Relaxed structures: C2/m AlNbO4(20-1) on P3221 SiO2(10-10)

3 cells of AlNbO4(20-1) on 3 of SiO2(10-10), with [1-12] along [1-21-3]; the film is strained by −0.7% and −4.7% in the plane and +2.9% along its normal. The learned potential PET-MAD placed the film on the substrate, for up to three pairs of terminations. DFT then relaxed up to 6 Å on each side of the interface, with the rest of the substrate held and the rest of the film rigid, and the same atoms of each slab alone.

The strained slab of C2/m AlNbO4(20-1) alone (24 Al, 24 Nb and 96 O atoms), relaxed in r2SCAN+rVV10:
144
Lattice="4.874 5.3827 0 -9.748 5.3827 0 0 0 35.84" pbc="T T F"
O 1.959 5.336 6.901
O -1.291 7.13 6.901
O -4.54 8.925 6.901
Nb 3.623 4.511 7.633
Nb 0.374 6.305 7.633
Nb -2.876 8.099 7.633
O -0.552 0.482 8.549
O -3.802 2.276 8.549
O -7.051 4.071 8.549
O 3.041 3.375 8.849
O -0.208 5.169 8.848
O -3.458 6.963 8.848
O -1.396 2.859 9.603
O -4.645 4.653 9.604
O -7.895 6.447 9.603
Al 0.055 1.651 9.806
Al -3.195 3.445 9.806
Al -6.444 5.239 9.806
Al -0.621 4.289 10.455
Al -3.87 6.084 10.455
Al -7.119 7.878 10.455
O 0.869 3.145 10.665
O -2.381 4.939 10.665
O -5.63 6.733 10.665
O -0.31 0.956 11.438
O -3.559 2.75 11.438
O 3.348 3.869 11.437
O -6.808 4.545 11.438
O 0.099 5.663 11.437
O -3.15 7.458 11.437
O -1.031 3.532 12.271
O -4.28 5.326 12.271
O -7.53 7.12 12.271
Nb 3.947 5.049 12.631
Nb 0.698 6.843 12.631
Nb -2.551 8.637 12.631
Nb 0.552 2.557 12.831
Nb -2.697 4.351 12.831
Nb -5.946 6.146 12.831
O 2.284 5.876 13.201
O -0.965 7.671 13.201
O -4.214 9.465 13.201
O -0.062 1.262 14.01
O -3.312 3.057 14.01
O 1.14 3.732 14.041
O -6.561 4.851 14.01
O -2.109 5.526 14.041
O -5.358 7.32 14.041
O 3.648 4.498 14.756
O 0.399 6.292 14.756
O -2.85 8.087 14.756
Al 1.862 5.108 14.951
Al -1.387 6.902 14.951
Al -4.637 8.696 14.951
Al -0.424 0.592 15.695
Al -3.674 2.386 15.695
Al -6.923 4.181 15.695
O 2.666 6.583 15.89
O -0.583 8.377 15.89
O -3.833 10.172 15.89
O 0.295 1.97 16.608
O -2.955 3.764 16.608
O 1.5 4.439 16.637
O -6.204 5.558 16.608
O -1.749 6.234 16.637
O -4.998 8.028 16.637
O 4.022 5.2 17.45
O 0.772 6.994 17.45
O -2.477 8.789 17.45
Nb 0.874 3.144 17.821
Nb -2.375 4.938 17.821
Nb -5.625 6.732 17.821
Nb 2.346 5.996 18.019
Nb -0.904 7.79 18.019
Nb -4.153 9.585 18.019
O -0.803 3.939 18.388
O -4.052 5.733 18.388
O -7.301 7.527 18.388
O -1.954 1.789 19.234
O -5.203 3.583 19.234
O 1.717 4.702 19.203
O -8.452 5.377 19.234
O -1.532 6.496 19.203
O -4.781 8.291 19.203
O 0.554 2.555 19.949
O -2.695 4.349 19.949
O -5.945 6.144 19.949
Al -1.232 3.165 20.144
Al -4.481 4.959 20.144
Al -7.731 6.753 20.144
Al 1.356 4.032 20.888
Al -1.894 5.826 20.888
Al -5.143 7.621 20.888
O -0.428 4.64 21.084
O -3.678 6.434 21.084
O -6.927 8.229 21.084
O -1.594 2.497 21.83
O -4.843 4.291 21.83
O 2.075 5.409 21.801
O -8.092 6.085 21.83
O -1.175 7.204 21.801
O -4.424 8.998 21.801
O 0.932 3.257 22.64
O -2.317 5.051 22.64
O -5.566 6.845 22.64
Nb 2.667 6.586 23.005
Nb -0.583 8.38 23.005
Nb -3.832 10.175 23.005
Nb -0.724 4.095 23.218
Nb -3.974 5.89 23.218
Nb -7.223 7.684 23.218
O 4.248 5.607 23.566
O 0.999 7.401 23.566
O -2.25 9.195 23.566
O -1.346 2.801 24.399
O 3.109 3.468 24.433
O -4.595 4.595 24.399
O -0.14 5.262 24.433
O -7.844 6.389 24.399
O -3.39 7.056 24.433
O 2.352 5.999 25.191
O -0.898 7.793 25.191
O -4.147 9.587 25.191
Al 3.84 4.853 25.39
Al 0.591 6.648 25.39
Al -2.658 8.442 25.39
Al -1.709 2.109 26.031
Al -4.959 3.903 26.031
Al -8.208 5.697 26.031
O -0.256 0.904 26.233
O -3.505 2.699 26.233
O -6.755 4.493 26.233
O 3.436 3.982 27.006
O 0.187 5.777 27.006
O -3.063 7.571 27.006
O -1.1 3.275 27.286
O -4.349 5.069 27.286
O -7.599 6.863 27.286
Nb -0.399 4.624 28.206
Nb -3.648 6.418 28.206
Nb -6.897 8.212 28.206
O 1.265 3.796 28.951
O -1.985 5.59 28.951
O -5.234 7.385 28.951
